Relaxed structures from a DFT study of HNMe2 adsorbed on aminated monoclinic HfO2(001), with 3.8 bridging NH2 and 3.8 bridging OH per nm²

They can include metastable forms and reference structures, such as a clean host or a free molecule. Learned potentials proposed many of the starting structures, and made any amorphous part.

A slab (C2H31Hf32N9O64), relaxed in r2SCAN+rVV10 with the first 40 atoms held:
138
Lattice="10.179 0 0 0 10.3684 0 0 0 33" pbc="T T F"
H 4.284 1.05 5.001
H 9.373 1.047 5
H 4.287 6.232 5
H 9.374 6.232 5.001
H 3.098 2.048 5.49
H 8.188 2.046 5.488
H 3.101 7.231 5.486
H 8.187 7.23 5.488
N 3.767 1.36 5.815
N 8.857 1.359 5.814
N 3.769 6.543 5.813
N 8.856 6.543 5.814
O 4.429 3.962 6.258
O 9.518 3.962 6.258
O 4.428 9.146 6.258
O 9.518 9.146 6.258
H 0.518 0.019 6.366
H 5.608 0.019 6.365
H 0.519 5.203 6.365
H 5.607 5.203 6.369
O 1.145 0.739 6.639
O 6.234 0.739 6.64
O 1.146 5.925 6.638
O 6.234 5.923 6.642
Hf 2.993 4.974 7.156
Hf 8.082 4.974 7.157
Hf 2.992 10.159 7.157
Hf 8.082 10.158 7.157
Hf 5.071 2.413 7.383
Hf 10.161 2.412 7.382
Hf 5.071 7.597 7.383
Hf 10.16 7.596 7.383
O 1.775 3.385 7.637
O 6.864 3.384 7.637
O 1.775 8.568 7.637
O 6.864 8.569 7.637
O 3.574 1.24 8.471
O 8.664 1.239 8.471
O 3.574 6.424 8.47
O 8.663 6.423 8.471
O 4.039 3.897 8.771
O 9.128 3.897 8.773
O 4.041 9.082 8.772
O 9.126 9.082 8.779
O 0.781 1.69 9.328
O 5.873 1.692 9.331
O 0.782 6.873 9.327
O 5.869 6.878 9.329
Hf 2.464 2.774 9.653
Hf 7.556 2.776 9.658
Hf 2.464 7.96 9.653
Hf 7.549 7.964 9.661
Hf 4.708 0.218 10.113
Hf 9.784 0.224 10.113
Hf 4.696 5.406 10.106
Hf 9.784 5.409 10.109
O 1.315 4.298 10.366
O 6.412 4.302 10.361
O 1.319 9.486 10.361
O 6.419 9.489 10.379
O 3.134 1.331 11.043
O 3.127 6.516 11.043
O 8.214 6.521 11.046
O 8.213 1.333 11.061
O 3.619 3.84 11.322
O 8.714 3.833 11.329
O 3.627 9.021 11.321
O 8.716 9.03 11.346
O 0.34 0.869 12.015
O 5.432 0.861 12.027
O 5.429 6.048 12.009
O 0.331 6.052 12.015
Hf 2.046 4.945 12.261
Hf 7.148 4.949 12.259
Hf 2.053 10.128 12.258
Hf 7.164 10.143 12.299
Hf 4.279 2.398 12.706
Hf 9.37 2.393 12.733
Hf 4.291 7.583 12.708
Hf 9.375 7.596 12.728
O 0.885 3.464 13.037
O 5.975 3.466 13.018
O 0.905 8.632 13.015
O 5.999 8.639 13.019
O 2.696 1.274 13.599
O 2.711 6.455 13.6
O 7.796 6.464 13.605
O 7.805 1.284 13.653
O 3.181 3.935 13.89
O 8.268 3.942 13.891
O 3.191 9.116 13.88
O 8.3 9.149 13.949
O 4.935 1.828 14.734
O 4.955 7 14.741
O 10.057 6.986 14.745
O 10.049 1.824 14.772
Hf 1.684 2.744 14.976
Hf 6.739 2.758 14.965
Hf 1.687 7.921 14.964
Hf 6.767 7.944 14.963
Hf 3.754 0.202 15.2
Hf 3.749 5.392 15.21
Hf 8.835 5.395 15.211
Hf 8.852 0.246 15.361
O 0.516 4.445 15.693
O 5.601 4.458 15.683
O 0.537 9.582 15.659
O 5.606 9.638 15.656
H 6.224 0.005 15.941
H 1.142 5.166 15.974
H 6.231 5.178 15.961
H 1.139 10.296 15.989
O 2.329 1.205 16.128
O 2.312 6.39 16.134
O 7.397 6.397 16.127
O 7.294 1.223 16.158
N 2.981 3.809 16.549
N 8.036 3.822 16.533
N 3.008 8.982 16.533
N 8.001 8.965 16.57
H 8.689 3.116 16.837
H 3.684 8.288 16.832
H 3.65 3.12 16.871
H 8.646 8.248 16.88
H 2.474 4.137 17.363
H 7.52 4.124 17.351
H 7.421 9.205 17.366
H 2.502 9.268 17.362
H 0.14 2.87 17.516
N 9.569 0.895 17.828
H 8.597 1.164 17.973
H 1.295 1.704 18.131
C 0.258 2.028 18.197
H 0.681 9.738 18.457
H 9.149 9.365 18.66
C 9.89 10.153 18.735
H 0.049 2.374 19.218
H 9.948 0.122 19.777

A slab (C2H31Hf32N9O64), relaxed in r2SCAN+rVV10 with the first 40 atoms held:
138
Lattice="10.179 0 0 0 10.3684 0 0 0 33" pbc="T T F"
H 4.284 1.05 5.001
H 9.373 1.047 5
H 4.287 6.232 5
H 9.374 6.232 5.001
H 3.098 2.048 5.49
H 8.188 2.046 5.488
H 3.101 7.231 5.486
H 8.187 7.23 5.488
N 3.767 1.36 5.815
N 8.857 1.359 5.814
N 3.769 6.543 5.813
N 8.856 6.543 5.814
O 4.429 3.962 6.258
O 9.518 3.962 6.258
O 4.428 9.146 6.258
O 9.518 9.146 6.258
H 0.518 0.019 6.366
H 5.608 0.019 6.365
H 0.519 5.203 6.365
H 5.607 5.203 6.369
O 1.145 0.739 6.639
O 6.234 0.739 6.64
O 1.146 5.925 6.638
O 6.234 5.923 6.642
Hf 2.993 4.974 7.156
Hf 8.082 4.974 7.157
Hf 2.992 10.159 7.157
Hf 8.082 10.158 7.157
Hf 5.071 2.413 7.383
Hf 10.161 2.412 7.382
Hf 5.071 7.597 7.383
Hf 10.16 7.596 7.383
O 1.775 3.385 7.637
O 6.864 3.384 7.637
O 1.775 8.568 7.637
O 6.864 8.569 7.637
O 3.574 1.24 8.471
O 8.664 1.239 8.471
O 3.574 6.424 8.47
O 8.663 6.423 8.471
O 4.038 3.897 8.772
O 9.128 3.897 8.773
O 4.041 9.082 8.774
O 9.125 9.081 8.78
O 0.782 1.687 9.326
O 5.873 1.69 9.33
O 0.784 6.871 9.325
O 5.869 6.877 9.328
Hf 2.463 2.775 9.653
Hf 7.556 2.775 9.657
Hf 2.465 7.96 9.654
Hf 7.549 7.963 9.662
Hf 4.709 0.218 10.113
Hf 9.784 0.224 10.112
Hf 4.696 5.407 10.106
Hf 9.784 5.41 10.11
O 1.311 4.296 10.37
O 6.411 4.302 10.361
O 1.315 9.479 10.367
O 6.419 9.486 10.382
O 3.134 1.331 11.04
O 3.126 6.516 11.045
O 8.214 6.52 11.046
O 8.214 1.331 11.057
O 3.615 3.842 11.322
O 8.714 3.833 11.327
O 3.626 9.021 11.326
O 8.717 9.03 11.351
O 0.344 0.874 12.009
O 5.433 0.863 12.023
O 0.333 6.061 12.016
O 5.431 6.052 12.006
Hf 2.046 4.948 12.264
Hf 7.15 4.952 12.257
Hf 2.052 10.127 12.261
Hf 7.163 10.141 12.302
Hf 4.275 2.395 12.702
Hf 9.37 2.392 12.728
Hf 4.291 7.581 12.713
Hf 9.375 7.6 12.736
O 0.881 3.469 13.044
O 5.969 3.473 13.016
O 0.896 8.648 13.04
O 5.996 8.641 13.028
O 2.695 1.27 13.592
O 7.809 1.292 13.64
O 2.709 6.457 13.606
O 7.8 6.467 13.608
O 3.18 3.936 13.891
O 8.267 3.945 13.883
O 3.189 9.11 13.887
O 8.293 9.156 13.958
O 4.929 1.824 14.717
O 4.963 6.986 14.739
O 10.048 1.817 14.779
O 10.056 6.985 14.759
Hf 1.682 2.746 14.974
Hf 6.731 2.76 14.952
Hf 1.681 7.927 14.981
Hf 6.775 7.931 14.969
Hf 3.768 0.191 15.197
Hf 3.75 5.389 15.216
Hf 8.841 5.381 15.214
Hf 8.824 0.263 15.375
O 0.524 4.438 15.704
O 5.603 4.447 15.7
O 0.521 9.588 15.717
O 5.606 9.609 15.675
H 6.224 10.359 15.941
H 1.147 5.16 15.985
H 6.237 5.166 15.976
H 1.15 10.31 15.973
O 2.341 1.201 16.109
O 7.233 1.198 16.111
O 2.318 6.394 16.14
O 7.396 6.371 16.13
N 2.979 3.801 16.55
N 8.075 3.78 16.52
N 3.001 8.99 16.545
N 8.042 8.933 16.575
H 8.753 3.078 16.794
H 8.722 8.223 16.825
H 3.652 3.116 16.872
H 3.674 8.298 16.855
H 2.466 4.118 17.364
H 7.572 4.06 17.353
H 7.472 9.082 17.399
H 2.487 9.283 17.367
N 9.462 0.815 17.885
H 1.295 1.458 17.854
H 9.774 10.222 17.995
H 0.109 2.734 18.15
H 7.461 0.386 18.433
C 0.365 1.694 18.366
H 7.96 2.044 18.669
C 8.289 1.009 18.752
H 0.5 1.602 19.451
H 8.535 0.803 19.8

A slab (C2H31Hf32N9O64), relaxed in r2SCAN+rVV10 with the first 40 atoms held:
138
Lattice="10.179 0 0 0 10.3684 0 0 0 33" pbc="T T F"
H 4.284 1.05 5.001
H 9.373 1.047 5
H 4.287 6.232 5
H 9.374 6.232 5.001
H 3.098 2.048 5.49
H 8.188 2.046 5.488
H 3.101 7.231 5.486
H 8.187 7.23 5.488
N 3.767 1.36 5.815
N 8.857 1.359 5.814
N 3.769 6.543 5.813
N 8.856 6.543 5.814
O 4.429 3.962 6.258
O 9.518 3.962 6.258
O 4.428 9.146 6.258
O 9.518 9.146 6.258
H 0.518 0.019 6.366
H 5.608 0.019 6.365
H 0.519 5.203 6.365
H 5.607 5.203 6.369
O 1.145 0.739 6.639
O 6.234 0.739 6.64
O 1.146 5.925 6.638
O 6.234 5.923 6.642
Hf 2.993 4.974 7.156
Hf 8.082 4.974 7.157
Hf 2.992 10.159 7.157
Hf 8.082 10.158 7.157
Hf 5.071 2.413 7.383
Hf 10.161 2.412 7.382
Hf 5.071 7.597 7.383
Hf 10.16 7.596 7.383
O 1.775 3.385 7.637
O 6.864 3.384 7.637
O 1.775 8.568 7.637
O 6.864 8.569 7.637
O 3.574 1.24 8.471
O 8.664 1.239 8.471
O 3.574 6.424 8.47
O 8.663 6.423 8.471
O 4.039 3.898 8.774
O 9.128 3.897 8.775
O 4.038 9.082 8.775
O 9.127 9.081 8.775
O 0.783 1.689 9.327
O 5.872 1.689 9.328
O 0.782 6.874 9.328
O 5.872 6.874 9.328
Hf 2.464 2.777 9.657
Hf 7.553 2.776 9.657
Hf 2.464 7.96 9.657
Hf 7.553 7.96 9.658
Hf 4.698 0.223 10.11
Hf 9.787 0.223 10.11
Hf 4.698 5.408 10.11
Hf 9.787 5.407 10.111
O 1.319 4.3 10.369
O 6.409 4.298 10.371
O 1.32 9.483 10.37
O 6.408 9.482 10.371
O 3.128 1.334 11.046
O 8.217 1.333 11.047
O 3.128 6.517 11.046
O 8.216 6.518 11.048
O 3.624 3.84 11.33
O 8.714 3.84 11.333
O 3.624 9.023 11.333
O 8.713 9.024 11.333
O 0.34 0.871 12.014
O 5.43 0.872 12.014
O 0.339 6.055 12.016
O 5.431 6.056 12.013
Hf 2.055 4.949 12.269
Hf 7.147 4.95 12.27
Hf 2.057 10.135 12.268
Hf 7.145 10.134 12.27
Hf 4.287 2.404 12.72
Hf 9.378 2.403 12.723
Hf 4.287 7.584 12.724
Hf 9.376 7.588 12.723
O 0.894 3.465 13.032
O 5.981 3.47 13.036
O 0.891 8.655 13.035
O 5.979 8.655 13.039
O 2.711 1.278 13.611
O 7.798 1.279 13.613
O 2.707 6.462 13.61
O 7.798 6.464 13.615
O 3.188 3.939 13.898
O 8.277 3.943 13.905
O 3.188 9.125 13.903
O 8.275 9.126 13.904
O 4.965 1.817 14.751
O 10.053 1.815 14.754
O 4.963 6.998 14.755
O 10.049 7.009 14.758
Hf 1.682 2.761 14.988
Hf 6.769 2.758 14.985
Hf 1.68 7.947 14.984
Hf 6.765 7.943 14.989
Hf 3.753 0.217 15.226
Hf 8.841 0.214 15.228
Hf 3.745 5.391 15.232
Hf 8.838 5.404 15.23
O 0.517 4.45 15.668
O 5.61 4.448 15.699
O 0.524 9.637 15.701
O 5.614 9.637 15.698
H 1.126 5.143 16.024
H 6.23 5.17 15.988
H 1.147 10.357 15.99
H 6.237 10.356 15.989
O 2.32 1.227 16.141
O 7.405 1.225 16.141
O 2.325 6.428 16.135
O 7.399 6.41 16.145
N 2.953 3.84 16.564
N 8.069 3.822 16.561
N 2.985 9.014 16.562
N 8.073 9.007 16.562
H 3.602 3.146 16.916
H 8.734 3.128 16.882
H 3.655 8.323 16.879
H 8.735 8.31 16.883
H 7.526 4.106 17.368
H 2.388 4.162 17.354
H 2.47 9.324 17.378
H 7.551 9.31 17.376
H 0.408 6.746 17.759
H 9.418 5.497 18.246
C 0.096 6.088 18.577
H 2.721 6.602 18.634
N 1.207 5.211 18.911
C 2.347 5.954 19.429
H 9.95 6.73 19.412
H 0.902 4.532 19.597
H 3.143 5.263 19.709
H 2.102 6.581 20.302
